Relaxed point defects in Cu5BeMg9Al5Te20 (I-4)

Each is one defect in a periodic cell, named by the atoms that it adds and removes. Nearby atoms may have rearranged, and its site needn't be the most stable one. Unless it was free, the lattice is the bulk crystal's, which may come from another functional.

Cu in place of one Mg atom (Al10Be2Cu11Mg17Te40, charge -1), relaxed in r2SCAN+rVV10:
80
Lattice="0 0 12.256 13.8759 0 0 0 13.8759 0" pbc="T T T"
Mg 12.54 4.176 0.013
Cu 2.87 5.545 0.038
Be 6.937 6.95 -0.001
Cu 11 8.366 0.028
Mg 1.348 9.71 0.02
Te 4.92 6.402 1.37
Te 8.951 7.524 1.366
Te 1.972 0.709 1.538
Te 6.403 2.001 1.491
Te 10.309 3.492 1.515
Te 3.56 10.396 1.532
Te 7.467 11.861 1.478
Te 11.928 13.151 1.509
Te 0.893 4.779 1.554
Te 12.981 9.107 1.55
Mg 5.563 4.199 2.97
Al 9.652 5.553 2.999
Mg 8.247 9.686 3.041
Al 1.405 2.72 3.123
Mg 0.013 6.95 3.066
Al 4.264 8.372 3.053
Al 12.479 11.157 3.133
Al 6.892 13.847 3.114
Mg 11.122 1.373 3.151
Mg 2.812 12.503 3.214
Te 3.46 3.358 4.612
Te 7.657 5.011 4.613
Te 11.713 6.059 4.565
Te 2.169 7.829 4.574
Te 10.421 10.511 4.615
Te 8.953 0.532 4.661
Te 6.157 9.03 4.715
Te 13.314 2.026 4.772
Te 0.565 11.847 4.781
Te 4.974 13.221 4.763
Cu 4.104 1.355 6.123
Mg 8.263 2.769 6.133
Cu 12.458 4.084 6.091
Mg 2.775 5.601 6.107
Cu 6.91 7.003 6.092
Mg 11.112 8.287 6.123
Cu 1.475 9.817 6.13
Cu 5.593 11.123 6.149
Be 0.002 13.871 6.131
Cu 9.737 12.451 6.203
Te 2.026 0.561 7.476
Te 3.505 10.477 7.548
Te 11.835 13.315 7.478
Te 10.493 3.454 7.649
Te 0.533 4.923 7.599
Te 4.988 6.219 7.647
Te 8.887 7.666 7.643
Te 13.367 8.964 7.593
Te 7.694 11.661 7.578
Te 6.045 2.165 7.686
Al 11.142 1.391 9.134
Mg 1.383 2.737 9.104
Mg 12.499 11.133 9.107
Al 2.76 12.436 9.082
Mg 6.937 13.814 9.127
Al 0.011 6.95 9.193
Mg 4.194 8.383 9.224
Al 8.301 9.708 9.203
Al 5.542 4.219 9.251
Mg 9.678 5.575 9.28
Te 9.077 0.87 10.682
Te 13.148 1.948 10.741
Te 3.489 3.566 10.749
Te 10.367 10.323 10.715
Te 0.75 11.912 10.713
Te 4.78 12.993 10.69
Te 11.864 6.417 10.788
Te 2.037 7.486 10.773
Te 7.499 4.911 10.914
Te 6.376 8.966 10.893
Mg 4.182 1.328 12.242
Cu 8.34 2.838 12.224
Cu 5.521 11.019 12.223
Mg 9.692 12.535 12.246
Cu 0.027 13.858 12.252

Cu in place of one Al atom (Al9Be2Cu11Mg18Te40, charge -2), relaxed in r2SCAN+rVV10:
80
Lattice="0 0 12.256 13.8759 0 0 0 13.8759 0" pbc="T T T"
Mg 4.101 1.292 0.031
Cu 2.805 5.525 0.049
Be 6.938 6.927 0.021
Cu 11.034 8.354 0.032
Mg 1.342 9.702 0.017
Mg 9.712 12.544 0.016
Mg 12.63 4.21 0.06
Te 4.912 6.358 1.349
Te 8.978 7.493 1.355
Te 1.921 0.771 1.52
Te 6.393 2.019 1.459
Te 10.345 3.478 1.51
Te 3.564 10.383 1.531
Te 7.46 11.858 1.472
Te 11.929 13.165 1.518
Te 0.915 4.74 1.584
Te 12.994 9.109 1.57
Mg 5.49 4.159 3.04
Al 9.698 5.523 3.002
Mg 0.038 6.87 2.988
Al 4.198 8.308 2.997
Mg 8.317 9.679 2.975
Al 6.92 0.015 3.064
Cu 1.356 2.709 3.134
Al 12.496 11.176 3.121
Mg 2.712 12.588 3.074
Mg 11.22 1.407 3.214
Te 8.96 0.532 4.636
Te 3.406 3.353 4.57
Te 7.681 4.975 4.585
Te 11.743 6.033 4.57
Te 2.158 7.803 4.577
Te 6.212 8.876 4.603
Te 10.431 10.5 4.604
Te 4.906 13.358 4.655
Te 13.359 2.023 4.777
Te 0.566 11.87 4.772
Be 13.838 0.057 6.104
Cu 4.091 1.479 6.148
Mg 8.276 2.759 6.129
Cu 12.458 4.013 6.093
Mg 2.807 5.517 6.057
Cu 6.944 6.911 6.124
Mg 11.122 8.255 6.083
Cu 1.415 9.802 6.063
Mg 5.594 11.119 6.104
Cu 9.791 12.471 6.157
Te 2.034 0.561 7.467
Te 11.837 13.309 7.497
Te 0.537 4.924 7.581
Te 8.901 7.664 7.642
Te 13.345 8.951 7.572
Te 3.382 10.429 7.624
Te 6.076 2.157 7.698
Te 10.478 3.454 7.658
Te 4.988 6.209 7.656
Te 7.815 11.708 7.673
Al 11.16 1.403 9.139
Mg 1.382 2.745 9.1
Mg 12.494 11.119 9.089
Al 2.72 12.488 9.112
Mg 6.949 0 9.203
Al 0.013 6.932 9.175
Al 8.334 9.661 9.249
Al 5.536 4.204 9.262
Mg 9.685 5.558 9.29
Mg 4.192 8.321 9.265
Te 9.108 0.882 10.718
Te 13.149 1.955 10.742
Te 3.494 3.557 10.75
Te 10.382 10.321 10.741
Te 0.722 11.894 10.708
Te 4.78 12.98 10.683
Te 11.866 6.409 10.776
Te 2.024 7.484 10.77
Te 7.502 4.912 10.914
Te 6.383 8.954 10.904
Cu 8.357 2.857 12.247
Cu 5.513 11.012 12.216
Cu 0.046 13.856 12.248

Cu in place of one Al atom (Al9Be2Cu11Mg18Te40, charge -1, atomic moments summing to 0.8 μB), relaxed in r2SCAN+rVV10:
80
Lattice="0 0 12.256 13.8759 0 0 0 13.8759 0" pbc="T T T"
Cu 0.039 0.001 0.011
Mg 4.129 1.301 0.007
Cu 2.812 5.532 0.049
Be 6.941 6.93 0.009
Cu 11.03 8.352 0.031
Mg 1.346 9.695 0.019
Mg 9.711 12.553 0.007
Mg 12.631 4.208 0.078
Te 4.914 6.368 1.34
Te 8.974 7.494 1.349
Te 1.966 0.745 1.538
Te 6.403 2.014 1.453
Te 10.343 3.484 1.512
Te 3.57 10.378 1.524
Te 7.465 11.857 1.468
Te 11.934 13.176 1.531
Te 0.946 4.757 1.612
Te 12.989 9.114 1.56
Mg 5.508 4.166 2.994
Al 9.68 5.53 2.999
Mg 0.019 6.898 3.004
Al 4.209 8.314 2.998
Mg 8.319 9.679 2.974
Al 6.933 0.01 3.059
Cu 1.334 2.687 3.116
Al 12.492 11.168 3.127
Mg 2.72 12.536 3.103
Mg 11.198 1.416 3.213
Te 3.394 3.333 4.541
Te 8.963 0.526 4.647
Te 7.662 4.975 4.588
Te 11.729 6.033 4.568
Te 2.159 7.812 4.567
Te 6.217 8.877 4.606
Te 10.43 10.498 4.607
Te 4.915 13.35 4.651
Te 13.363 2.023 4.791
Te 0.561 11.86 4.78
Mg 2.769 5.531 6.048
Be 13.838 0.039 6.111
Cu 4.069 1.462 6.131
Mg 8.277 2.76 6.125
Cu 12.45 4.022 6.092
Cu 6.949 6.916 6.129
Mg 11.124 8.259 6.091
Cu 1.413 9.795 6.07
Mg 5.598 11.112 6.114
Cu 9.797 12.465 6.163
Te 2.024 0.562 7.477
Te 11.842 13.307 7.503
Te 0.525 4.918 7.58
Te 4.973 6.197 7.626
Te 8.903 7.661 7.645
Te 13.348 8.956 7.587
Te 3.379 10.428 7.625
Te 6.043 2.164 7.667
Te 10.478 3.452 7.661
Te 7.821 11.708 7.673
Al 11.156 1.401 9.142
Mg 1.382 2.75 9.104
Mg 12.501 11.126 9.111
Al 2.732 12.485 9.117
Mg 6.939 0 9.182
Al 0.009 6.932 9.179
Al 5.528 4.214 9.254
Mg 9.691 5.561 9.295
Mg 4.197 8.316 9.253
Al 8.337 9.662 9.25
Te 9.095 0.891 10.705
Te 3.491 3.562 10.749
Te 10.383 10.322 10.747
Te 0.742 11.917 10.736
Te 4.788 12.98 10.684
Te 13.154 1.966 10.751
Te 11.876 6.402 10.791
Te 2.029 7.48 10.766
Te 7.499 4.91 10.904
Te 6.381 8.952 10.896
Cu 8.36 2.863 12.24
Cu 5.52 11.008 12.212

Mg in place of one Te atom (Al10Be2Cu10Mg19Te39, charge +4), loosely relaxed in r2SCAN+rVV10:
80
Lattice="0 0 12.256 13.8759 0 0 0 13.8759 0" pbc="T T T"
Cu 2.708 5.522 0.039
Mg 9.793 12.516 0.048
Cu 0.072 13.847 0.057
Te 4.834 6.446 1.264
Te 8.954 7.584 1.255
Te 7.453 11.887 1.364
Te 2.014 0.725 1.536
Te 6.277 2.016 1.516
Te 13.042 9.038 1.462
Te 3.562 10.42 1.498
Te 11.968 13.208 1.58
Te 0.886 4.791 1.714
Mg 8.544 2.797 2.884
Mg 5.273 4.305 2.906
Mg 8.278 9.791 2.925
Al 4.179 8.369 2.97
Al 12.585 11.078 2.969
Al 6.81 13.725 3.05
Mg 0.019 7.013 3.101
Al 1.406 2.664 3.155
Mg 2.743 12.481 3.156
Al 9.501 6.235 3.35
Mg 11.634 13.772 4.288
Te 7.603 4.908 4.526
Te 6.238 8.864 4.537
Te 10.472 10.551 4.494
Te 8.876 0.647 4.571
Te 11.703 6.046 4.597
Te 2.175 7.871 4.585
Te 3.42 3.355 4.678
Te 4.894 13.302 4.71
Te 13.305 2.056 4.801
Te 0.527 11.888 4.759
Cu 12.461 4.072 6.148
Mg 2.724 5.63 6.107
Mg 11.134 8.372 6.134
Cu 1.443 9.859 6.066
Mg 5.639 11.05 6.147
Cu 9.94 12.447 6.135
Be 0.099 0.092 6.168
Cu 4.131 1.407 6.173
Cu 6.912 7.011 6.159
Mg 8.244 2.75 6.355
Te 2.102 0.528 7.47
Te 13.373 9.028 7.539
Te 11.898 13.392 7.486
Te 0.499 4.959 7.596
Te 4.992 6.178 7.6
Te 8.915 7.679 7.605
Te 3.399 10.408 7.624
Te 7.899 11.755 7.604
Te 10.499 3.5 7.668
Te 6.025 2.129 7.766
Mg 1.391 2.715 9.004
Al 13.843 7.023 9.136
Mg 12.53 11.138 9.099
Al 2.754 12.442 9.121
Al 11.175 1.484 9.159
Mg 4.187 8.29 9.237
Al 8.349 9.695 9.207
Mg 7.007 13.842 9.219
Al 5.511 4.228 9.257
Mg 9.671 5.599 9.279
Te 13.216 1.899 10.74
Te 3.428 3.612 10.716
Te 1.995 7.458 10.734
Te 10.395 10.351 10.697
Te 0.739 11.939 10.724
Te 4.819 12.957 10.663
Te 9.179 0.868 10.764
Te 11.837 6.46 10.761
Te 6.377 8.979 10.84
Te 7.485 4.956 10.908
Mg 13.271 4.398 11.773
Cu 7.887 2.685 11.923
Mg 4.04 1.302 12.042
Be 6.856 6.976 12.221
Cu 11.041 8.425 12.239
Mg 1.393 9.711 12.201
Cu 5.495 10.982 12.182

Mg in place of one Te atom (Al10Be2Cu10Mg19Te39, charge -2), relaxed in r2SCAN+rVV10:
80
Lattice="0 0 12.256 13.8759 0 0 0 13.8759 0" pbc="T T T"
Mg 11.93 3.766 0.021
Be 6.912 7.012 0.035
Cu 5.521 11.063 0.043
Mg 4.263 1.391 0.059
Cu 10.975 8.355 0.081
Mg 1.315 9.637 0.104
Mg 9.788 12.499 0.125
Cu 0.102 13.743 0.077
Cu 2.726 5.462 0.153
Mg 9.248 3.177 0.922
Te 4.852 6.365 1.391
Te 8.873 7.616 1.396
Te 0.625 4.631 1.478
Te 7.47 11.923 1.544
Te 2.035 0.718 1.579
Te 6.541 2.1 1.551
Te 12.97 9.032 1.644
Te 3.553 10.39 1.584
Te 12.009 13.099 1.613
Mg 11.209 1.76 2.699
Al 9.395 5.248 2.739
Mg 8.286 9.73 3.039
Al 1.31 2.73 3.142
Mg 5.578 4.238 3.092
Mg 13.755 6.763 3.086
Al 4.171 8.304 3.056
Al 7.032 0.076 3.164
Al 12.5 11.098 3.189
Mg 2.783 12.512 3.236
Te 11.514 5.901 4.469
Te 9.13 0.642 4.608
Te 3.388 3.392 4.61
Te 2.07 7.785 4.561
Te 6.17 8.887 4.665
Te 10.428 10.473 4.682
Te 4.978 13.396 4.722
Te 13.24 2.003 4.786
Te 7.59 5.038 4.772
Te 0.579 11.841 4.832
Be 13.841 0.005 6.144
Cu 12.387 4.083 6.118
Mg 2.692 5.594 6.136
Mg 11.052 8.121 6.058
Cu 1.372 9.752 6.135
Cu 9.808 12.533 6.139
Cu 4.072 1.469 6.2
Mg 8.29 2.778 6.181
Mg 5.587 11.12 6.168
Cu 6.9 6.99 6.274
Te 2.019 0.555 7.492
Te 11.842 13.337 7.523
Te 0.471 4.935 7.638
Te 13.273 8.908 7.584
Te 6.038 2.207 7.742
Te 4.887 6.233 7.686
Te 3.355 10.427 7.661
Te 7.831 11.726 7.666
Te 10.454 3.478 7.82
Te 8.898 7.642 7.766
Mg 1.37 2.75 9.109
Mg 12.482 11.118 9.087
Al 2.708 12.481 9.164
Mg 6.899 13.863 9.177
Al 11.198 1.4 9.283
Al 5.492 4.273 9.319
Al 0.015 6.975 9.266
Mg 4.192 8.347 9.322
Al 8.348 9.704 9.289
Mg 9.788 5.662 9.562
Te 9.075 0.715 10.721
Cu 9.866 3.281 10.679
Te 4.758 13.017 10.747
Te 13.288 1.814 10.782
Te 3.446 3.552 10.793
Te 2.067 7.458 10.842
Te 10.406 10.325 10.775
Te 0.734 11.815 10.751
Te 6.358 9.032 10.924
Te 7.427 4.931 10.971
Te 12.017 6.422 10.962

Mg in place of one Te atom (Al10Be2Cu10Mg19Te39, charge -4), loosely relaxed in r2SCAN+rVV10:
80
Lattice="0 0 12.256 13.8759 0 0 0 13.8759 0" pbc="T T T"
Cu 2.92 5.575 0.035
Cu 13.831 13.798 -0.001
Mg 12.533 3.965 0.141
Mg 1.291 9.629 0.051
Cu 10.176 3.164 0.543
Te 8.905 7.547 1.284
Te 4.928 6.445 1.373
Te 1.9 0.726 1.542
Te 6.279 2.048 1.526
Te 0.995 4.753 1.549
Te 3.529 10.412 1.52
Te 7.444 11.915 1.506
Te 12.929 9.024 1.559
Te 11.894 13.115 1.559
Al 10.61 5.15 1.707
Mg 11.354 1.963 2.442
Mg 8.625 3.464 2.548
Mg 8.31 9.646 2.909
Al 4.153 8.34 3.022
Al 6.926 0.061 3.117
Mg 5.378 4.242 3.088
Mg 13.571 6.717 3.056
Al 12.431 11.093 3.101
Al 1.303 2.731 3.171
Mg 2.733 12.518 3.159
Te 9.032 0.714 4.522
Te 2.02 7.809 4.468
Te 11.471 5.981 4.604
Te 6.188 8.894 4.604
Te 10.377 10.474 4.625
Te 3.339 3.33 4.704
Te 7.493 4.922 4.672
Te 0.528 11.858 4.736
Te 4.911 13.336 4.692
Te 13.177 2.039 4.758
Cu 1.399 9.793 6.032
Cu 9.74 12.565 6.029
Be 13.805 0.016 6.064
Cu 12.326 4.112 6.145
Mg 2.672 5.65 6.066
Cu 4.115 1.401 6.232
Mg 8.234 2.805 6.236
Cu 6.983 7.002 6.194
Mg 10.985 8.155 6.157
Mg 5.624 11.104 6.15
Te 1.996 0.511 7.427
Te 11.806 13.298 7.437
Te 13.314 8.991 7.512
Te 0.485 4.948 7.557
Te 4.895 6.239 7.568
Te 3.359 10.428 7.606
Te 7.823 11.792 7.664
Te 6.035 2.141 7.8
Te 8.893 7.514 7.823
Te 10.432 3.488 7.852
Mg 1.364 2.753 8.981
Al 0.002 6.999 9.139
Mg 12.481 11.125 9.057
Al 2.703 12.468 9.12
Al 11.146 1.351 9.161
Al 5.47 4.303 9.249
Mg 4.219 8.327 9.238
Al 8.345 9.64 9.151
Mg 7.037 0.032 9.328
Te 13.268 1.854 10.627
Mg 9.976 4.477 10.59
Te 3.382 3.588 10.689
Te 2.064 7.498 10.74
Te 10.378 10.332 10.679
Te 0.725 11.847 10.731
Te 4.734 13.044 10.711
Te 12.047 6.405 10.81
Te 6.344 9.076 10.84
Te 9.158 0.959 10.865
Te 7.251 4.94 10.985
Mg 4.071 1.41 12.229
Be 6.951 7.057 12.184
Cu 10.959 8.314 12.196
Cu 5.51 11.08 12.243
Mg 9.71 12.52 12.242

Mg in place of one Te atom (Al10Be2Cu10Mg19Te39, charge +3, atomic moments summing to 0.4 μB), relaxed in r2SCAN+rVV10:
80
Lattice="0 0 12.256 13.8759 0 0 0 13.8759 0" pbc="T T T"
Cu 2.774 5.538 0.039
Cu 11.002 8.408 0.004
Cu 0.066 13.843 0.048
Mg 9.773 12.513 0.065
Te 4.867 6.432 1.293
Te 8.951 7.536 1.287
Te 7.462 11.858 1.421
Te 2.013 0.718 1.527
Te 13.023 9.017 1.485
Te 3.555 10.411 1.498
Te 6.316 2.055 1.56
Te 11.972 13.193 1.579
Te 0.901 4.779 1.664
Mg 8.83 2.905 2.663
Mg 5.37 4.327 3.002
Al 9.603 5.667 2.992
Al 4.186 8.362 2.979
Mg 8.289 9.704 2.959
Al 12.572 11.064 2.989
Al 1.399 2.664 3.143
Mg 0.003 6.958 3.114
Al 6.849 13.765 3.059
Mg 2.748 12.479 3.157
Mg 11.616 13.793 4.272
Te 8.903 0.741 4.528
Te 11.667 6.04 4.535
Te 10.457 10.576 4.515
Te 7.591 5.01 4.596
Te 2.168 7.856 4.58
Te 6.207 8.892 4.578
Te 3.409 3.365 4.667
Te 4.902 13.33 4.698
Te 13.303 2.06 4.802
Te 0.532 11.879 4.769
Cu 12.442 4.123 6.095
Mg 2.716 5.624 6.119
Mg 11.09 8.322 6.068
Cu 1.424 9.83 6.082
Cu 9.884 12.535 6.088
Be 0.089 0.09 6.166
Cu 4.117 1.42 6.178
Cu 6.889 7.011 6.177
Mg 5.625 11.093 6.161
Mg 8.2 2.843 6.278
Te 2.087 0.54 7.486
Te 13.33 8.983 7.523
Te 11.879 13.39 7.479
Te 10.486 3.499 7.64
Te 0.491 4.938 7.6
Te 4.967 6.188 7.629
Te 8.896 7.707 7.614
Te 3.386 10.42 7.632
Te 7.892 11.79 7.618
Te 6.031 2.139 7.757
Mg 1.395 2.733 9.037
Al 11.152 1.489 9.144
Al 13.85 6.996 9.142
Mg 12.52 11.12 9.073
Al 2.749 12.455 9.137
Al 8.354 9.718 9.217
Mg 6.997 13.873 9.238
Al 5.513 4.225 9.262
Mg 9.664 5.606 9.254
Mg 4.189 8.312 9.259
Te 13.194 1.894 10.734
Te 3.446 3.603 10.733
Te 1.995 7.462 10.744
Te 10.403 10.358 10.71
Te 0.723 11.925 10.718
Te 4.811 12.979 10.69
Te 9.175 0.886 10.79
Te 11.825 6.461 10.758
Te 7.488 4.964 10.9
Te 6.385 8.995 10.854
Mg 13.083 4.341 11.87
Cu 7.947 2.736 11.993
Mg 4.108 1.336 12.113
Be 6.903 6.99 12.236
Mg 1.367 9.702 12.221
Cu 5.509 11.001 12.2

Mg in place of one Te atom (Al10Be2Cu10Mg19Te39, charge -3, atomic moments summing to 0.4 μB), loosely relaxed in r2SCAN+rVV10:
80
Lattice="0 0 12.256 13.8759 0 0 0 13.8759 0" pbc="T T T"
Cu 2.865 5.575 0.04
Mg 1.3 9.654 0.029
Mg 12.467 4.01 0.179
Cu 10.181 3.105 0.626
Te 8.9 7.609 1.248
Te 4.902 6.448 1.362
Te 1.899 0.722 1.541
Te 6.259 2.037 1.535
Te 3.54 10.414 1.508
Te 7.447 11.918 1.487
Te 11.927 13.054 1.517
Te 0.933 4.756 1.566
Te 12.961 9.025 1.568
Al 10.24 5.185 1.684
Mg 11.339 1.778 2.468
Mg 8.631 3.196 2.693
Mg 8.309 9.687 2.938
Al 4.188 8.361 3.02
Al 6.892 0.039 3.118
Mg 5.416 4.267 3.084
Mg 13.737 6.812 3.12
Al 12.451 11.079 3.12
Al 1.322 2.727 3.171
Mg 2.738 12.511 3.16
Te 11.481 5.904 4.358
Te 9.009 0.692 4.544
Te 2.097 7.836 4.531
Te 6.215 8.893 4.624
Te 10.389 10.473 4.635
Te 13.177 2.019 4.727
Te 3.363 3.34 4.691
Te 7.545 4.927 4.656
Te 0.533 11.859 4.749
Te 4.905 13.323 4.717
Mg 10.943 8.056 6.023
Be 13.809 0.017 6.068
Cu 12.309 4.119 6.052
Mg 2.695 5.632 6.096
Cu 1.358 9.8 6.072
Cu 9.745 12.538 6.08
Cu 4.112 1.409 6.23
Cu 6.996 6.98 6.207
Mg 5.629 11.101 6.187
Mg 8.23 2.823 6.262
Te 1.991 0.534 7.43
Te 0.449 4.948 7.516
Te 13.241 8.933 7.463
Te 11.811 13.32 7.455
Te 4.922 6.231 7.591
Te 3.341 10.43 7.61
Te 7.829 11.815 7.71
Te 6.038 2.139 7.806
Te 10.457 3.515 7.828
Te 8.922 7.495 7.809
Mg 1.368 2.782 8.975
Mg 12.488 11.102 9.017
Al 13.853 6.986 9.124
Al 8.373 9.63 9.142
Al 2.711 12.483 9.111
Al 11.188 1.393 9.168
Mg 4.202 8.329 9.24
Al 5.497 4.293 9.261
Mg 7.077 0.089 9.386
Mg 9.977 4.492 10.559
Te 13.279 1.921 10.657
Te 3.39 3.611 10.687
Te 2.034 7.497 10.726
Te 10.39 10.362 10.671
Te 0.719 11.863 10.7
Te 4.748 13.057 10.7
Te 12.023 6.41 10.828
Te 6.35 9.074 10.818
Te 9.216 1.089 10.944
Te 7.271 4.933 11.018
Mg 4.054 1.408 12.211
Be 6.925 7.063 12.174
Cu 10.991 8.358 12.193
Cu 5.513 11.081 12.215
Mg 9.706 12.555 12.227
Cu 13.845 13.823 12.223

Mg in place of one Cu atom (Al10Be2Cu9Mg19Te40, charge +1), relaxed in r2SCAN+rVV10:
80
Lattice="0 0 12.256 13.8759 0 0 0 13.8759 0" pbc="T T T"
Cu 13.861 0.021 -0.001
Mg 4.151 1.42 0.028
Mg 12.544 4.177 0.016
Cu 2.853 5.525 0.042
Be 6.953 6.883 0.024
Cu 11.012 8.345 0.039
Te 8.962 7.483 1.345
Te 4.909 6.371 1.351
Te 1.945 0.73 1.517
Te 6.422 2.014 1.472
Te 10.319 3.478 1.509
Te 11.934 13.153 1.533
Te 0.89 4.778 1.555
Te 12.965 9.093 1.572
Te 3.43 10.359 1.608
Te 7.598 11.889 1.563
Mg 5.563 4.188 2.985
Al 9.67 5.525 2.997
Al 4.208 8.277 3.045
Mg 8.36 9.619 3.025
Al 6.943 0.054 3.121
Al 1.385 2.73 3.126
Mg 0 6.928 3.064
Al 12.477 11.15 3.133
Mg 11.132 1.384 3.154
Mg 2.712 12.561 3.208
Te 3.447 3.368 4.601
Te 7.668 4.987 4.598
Te 11.716 6.039 4.562
Te 2.153 7.801 4.599
Te 6.208 8.892 4.61
Te 10.439 10.496 4.637
Te 8.968 0.547 4.692
Te 4.926 13.348 4.678
Te 13.311 2.025 4.775
Te 0.546 11.847 4.795
Be 13.858 0.005 6.121
Mg 8.285 2.793 6.15
Cu 12.457 4.075 6.087
Mg 2.756 5.57 6.126
Cu 6.949 6.936 6.117
Mg 11.142 8.257 6.109
Cu 1.417 9.793 6.094
Mg 5.604 11.108 6.142
Cu 4.068 1.419 6.165
Cu 9.8 12.463 6.172
Te 2.004 0.571 7.46
Te 11.848 13.321 7.483
Te 0.516 4.917 7.596
Te 4.993 6.195 7.622
Te 8.912 7.645 7.625
Te 13.36 8.949 7.6
Te 3.38 10.429 7.644
Te 6.046 2.186 7.663
Te 10.506 3.461 7.651
Te 7.826 11.707 7.678
Mg 6.994 0.043 9.13
Al 11.16 1.406 9.125
Mg 1.368 2.75 9.102
Mg 12.496 11.128 9.086
Al 2.656 12.479 9.082
Al 13.87 6.929 9.192
Mg 4.144 8.27 9.228
Al 8.387 9.651 9.204
Al 5.543 4.218 9.253
Mg 9.694 5.558 9.291
Te 4.73 13.144 10.598
Te 9.108 0.891 10.696
Te 13.148 1.964 10.735
Te 3.478 3.587 10.725
Te 10.394 10.3 10.734
Te 0.711 11.938 10.739
Te 11.862 6.411 10.796
Te 2.011 7.463 10.793
Te 6.406 8.857 10.821
Te 7.503 4.894 10.907
Cu 8.36 2.852 12.221
Mg 1.257 9.685 12.231
Mg 5.515 11.064 12.227
Mg 9.771 12.554 12.201

Be in place of one Te atom (Al10Be3Cu10Mg18Te39, charge +2), loosely relaxed in r2SCAN+rVV10:
80
Lattice="0 0 12.256 13.8759 0 0 0 13.8759 0" pbc="T T T"
Cu 2.855 5.563 0.033
Mg 1.355 9.69 0.017
Mg 9.759 12.453 0.047
Be 6.955 7.051 0.058
Cu 11.007 8.401 0.069
Te 4.916 6.417 1.336
Be 8.449 3.731 1.393
Te 8.951 7.576 1.371
Te 2.069 0.718 1.511
Te 3.576 10.39 1.508
Te 7.473 11.875 1.458
Te 12.031 13.088 1.481
Te 6.495 2.115 1.567
Te 0.95 4.775 1.62
Te 13.024 9.04 1.554
Al 9.441 5.357 2.778
Al 4.198 8.352 3.016
Mg 8.31 9.717 3.024
Al 1.454 2.679 3.12
Mg 5.477 4.348 3.099
Mg 13.841 6.903 3.113
Al 12.551 11.073 3.116
Al 6.998 13.817 3.109
Mg 2.786 12.471 3.159
Mg 11.376 0.702 3.634
Te 11.575 5.866 4.343
Te 2.153 7.814 4.582
Te 6.189 8.931 4.619
Te 10.472 10.496 4.603
Te 8.919 0.597 4.731
Te 3.444 3.365 4.665
Te 7.597 5.084 4.676
Te 4.948 13.382 4.656
Te 13.406 2.045 4.83
Te 0.6 11.842 4.778
Mg 11.084 8.125 5.959
Cu 12.446 4.125 6.05
Mg 2.754 5.616 6.149
Cu 1.422 9.784 6.104
Cu 9.868 12.481 6.129
Be 0.089 13.866 6.146
Cu 4.137 1.422 6.198
Mg 8.237 2.873 6.167
Cu 6.899 7.037 6.195
Mg 5.615 11.141 6.16
Te 2.095 0.532 7.487
Te 13.293 8.905 7.487
Te 11.913 13.324 7.463
Te 10.515 3.457 7.627
Te 0.499 4.916 7.594
Te 8.919 7.669 7.637
Te 3.394 10.416 7.639
Te 6.089 2.157 7.741
Te 4.984 6.217 7.683
Te 7.885 11.71 7.653
Mg 12.535 11.082 9.039
Al 11.219 1.42 9.078
Mg 1.421 2.727 9.054
Al 2.766 12.454 9.14
Mg 9.743 5.576 9.239
Al 13.862 6.97 9.151
Al 8.375 9.67 9.242
Mg 6.975 13.828 9.177
Al 5.532 4.215 9.259
Mg 4.191 8.33 9.295
Te 9.21 0.781 10.686
Te 13.201 1.891 10.737
Te 10.437 10.314 10.713
Te 0.747 11.881 10.703
Te 4.823 12.989 10.709
Te 3.488 3.595 10.751
Te 11.845 6.459 10.8
Te 1.996 7.47 10.763
Te 7.541 4.993 10.922
Te 6.397 8.986 10.878
Cu 8.009 2.672 11.774
Mg 13.012 4.304 11.93
Mg 4.223 1.368 12.169
Cu 5.527 11.005 12.215
Cu 0.143 13.834 12.254

Be in place of one Te atom (Al10Be3Cu10Mg18Te39, charge -2), loosely relaxed in r2SCAN+rVV10:
80
Lattice="0 0 12.256 13.8759 0 0 0 13.8759 0" pbc="T T T"
Cu 0.103 0.011 0.015
Be 6.906 6.978 0.01
Cu 10.942 8.258 0.024
Mg 1.328 9.678 0.044
Mg 9.821 12.618 0.013
Mg 4.546 1.486 0.067
Cu 2.668 5.455 0.121
Mg 11.552 3.676 0.178
Te 4.833 6.348 1.349
Te 2.16 0.78 1.446
Te 0.557 4.599 1.421
Te 8.882 7.476 1.386
Te 7.006 2.242 1.514
Te 12.966 9.04 1.54
Te 3.586 10.395 1.514
Te 7.541 11.941 1.477
Be 9.585 3.236 1.628
Te 12.034 13.173 1.58
Al 9.506 5.158 2.836
Mg 11.081 1.696 2.914
Mg 8.325 9.686 2.933
Mg 5.686 4.248 3.032
Mg 13.8 6.787 2.996
Al 4.189 8.314 3.005
Al 7.128 0.098 3.109
Al 1.369 2.733 3.056
Al 12.52 11.115 3.105
Mg 2.801 12.544 3.128
Te 3.452 3.407 4.519
Te 11.612 5.95 4.464
Te 2.086 7.803 4.513
Te 6.193 8.923 4.595
Te 10.458 10.445 4.598
Te 5.003 13.425 4.613
Te 9.116 0.514 4.732
Te 13.329 1.976 4.727
Te 7.62 5.085 4.779
Te 0.627 11.815 4.762
Cu 12.472 4.061 6.026
Mg 11.104 8.151 6.041
Cu 4.078 1.471 6.124
Mg 8.3 2.778 6.115
Mg 2.701 5.591 6.059
Cu 1.405 9.749 6.129
Mg 5.603 11.155 6.101
Be 0.036 13.855 6.08
Cu 6.894 7.054 6.245
Cu 9.845 12.39 6.178
Te 2.041 0.594 7.476
Te 11.927 13.243 7.459
Te 10.538 3.424 7.643
Te 0.517 4.889 7.607
Te 4.861 6.287 7.623
Te 13.312 8.878 7.606
Te 3.39 10.469 7.649
Te 6.04 2.212 7.666
Te 8.923 7.657 7.707
Te 7.836 11.671 7.659
Mg 6.957 0.003 9.103
Al 11.22 1.336 9.081
Mg 12.524 11.076 9.121
Al 2.758 12.535 9.149
Mg 1.348 2.741 9.171
Al 5.463 4.286 9.202
Mg 9.717 5.505 9.349
Al 13.809 6.866 9.256
Mg 4.147 8.354 9.316
Al 8.358 9.664 9.287
Te 9.127 0.853 10.583
Te 0.769 11.906 10.741
Te 4.835 13.064 10.722
Te 13.117 1.946 10.771
Te 3.496 3.555 10.781
Te 7.398 4.991 10.816
Te 1.986 7.442 10.812
Te 10.406 10.319 10.783
Te 11.864 6.254 10.907
Te 6.355 9.008 10.907
Cu 8.995 3.208 11.813
Cu 5.571 11.079 12.249
